Relaxed surfaces of TiV2MoO10 (P21)

Miller indices refer to the conventional cell with roughly a = 5.4 Å, b = 11.6 Å, c = 6.8 Å, beta = 90.0°. A slab's termination, or an adsorbate's site, needn't be the most stable one. Unless it was free, the lattice is the bulk crystal's, which may come from another functional.

A (10-1) slab (4 Mo, 40 O, 4 Ti and 8 V atoms), relaxed in r2SCAN+rVV10 with the first 26 atoms held:
56
Lattice="8.6072 0 0 0 11.5924 0 0 0 24.6705" pbc="T T F"
O 5.553 10.336 10.416
O 3.967 2.008 10.529
Ti 3.816 9.471 10.472
O 8.243 9.653 10.492
Mo 8.06 2.3 10.743
O 1.308 1.663 11.244
O 3.018 11.03 11.151
O 7.444 0.592 11.327
V 6.996 10.517 11.265
V 2.895 1.123 11.519
O 0.035 7.17 11.529
O 5.138 4.146 11.837
O 7.838 3.068 12.303
O 4.098 8.865 12.368
O 6.797 9.942 12.833
O 3.293 1.374 13.142
V 0.434 6.919 13.152
O 4.491 6.388 13.343
V 4.94 4.721 13.405
O 2.02 7.459 13.427
O 0.31 5.234 13.52
Mo 3.876 8.096 13.927
O 7.968 7.804 14.142
Ti 8.119 3.675 14.199
O 3.692 3.857 14.179
O 6.382 4.54 14.255
O 5.565 7.046 7.281
O 1.855 4.257 7.496
O 0.594 8.824 8.046
V 5.712 6.891 8.84
V 1.609 4.636 9.002
O 1.157 6.341 9.133
O 5.503 5.154 9.26
O 7.309 7.408 9.311
Mo 0.502 8.062 9.529
O 4.572 8.017 9.609
O 0.362 3.488 9.665
O 6.531 2.626 9.904
O 3.07 4.372 9.873
Ti 4.797 3.703 10.113
O 2.134 8.708 10.209
O 1.194 2.911 14.462
Ti 7.139 9.499 14.558
O 5.405 8.422 14.767
O 0.258 10.169 14.798
O 2.967 9.284 15.005
O 7.363 2.221 15.061
Mo 2.827 2.266 15.141
O 4.626 1.612 15.359
O 6.433 10.95 15.41
O 2.171 0.545 15.537
V 1.719 10.432 15.669
V 6.224 1.095 15.83
O 2.734 3.028 16.625
O 1.473 10.054 17.175
O 6.37 1.25 17.39

A (10-1) slab with H added as an adsorbate (1 H, 4 Mo, 40 O, 4 Ti and 8 V atoms, net moment 1 μB), relaxed in r2SCAN+rVV10 with the first 36 atoms held:
57
Lattice="8.6072 0 0 0 11.5924 0 0 0 24.6705" pbc="T T F"
O 5.565 7.046 6.031
O 1.855 4.257 6.246
O 0.594 8.824 6.796
V 5.712 6.891 7.59
V 1.609 4.636 7.752
O 1.157 6.341 7.883
O 5.503 5.154 8.01
O 7.309 7.408 8.061
Mo 0.502 8.062 8.279
O 0.362 3.488 8.415
O 4.572 8.017 8.359
O 3.07 4.372 8.623
O 6.531 2.626 8.654
Ti 4.797 3.703 8.863
O 2.134 8.708 8.959
Ti 3.816 9.471 9.222
O 8.243 9.653 9.242
O 5.553 10.336 9.166
O 3.967 2.008 9.279
Mo 8.06 2.3 9.493
O 3.018 11.03 9.901
O 1.308 1.663 9.994
V 6.996 10.517 10.015
O 7.444 0.592 10.077
V 2.895 1.123 10.269
O 0.035 7.17 10.279
O 5.138 4.146 10.587
O 7.838 3.068 11.053
O 4.098 8.865 11.118
O 6.797 9.942 11.583
O 3.293 1.374 11.892
V 0.434 6.919 11.902
O 4.491 6.388 12.093
V 4.94 4.721 12.155
O 2.02 7.459 12.177
O 0.31 5.234 12.27
Mo 3.825 8.123 12.628
Ti 8.052 3.643 12.774
O 7.948 7.76 12.934
O 1.181 2.861 13.023
O 3.781 3.783 12.968
O 6.411 4.585 12.991
Ti 7.046 9.395 13.307
O 5.386 8.44 13.54
O 7.354 2.149 13.666
O 2.933 9.354 13.698
Mo 2.684 2.285 13.758
O 0.158 10.065 13.793
O 6.36 10.98 14.081
O 2.16 0.554 14.177
V 1.705 10.422 14.456
V 6.408 1.028 14.625
O 4.677 1.677 14.682
O 2.588 3.024 15.271
H 4.492 1.981 15.582
O 1.683 10.11 15.999
O 6.923 1.073 16.113
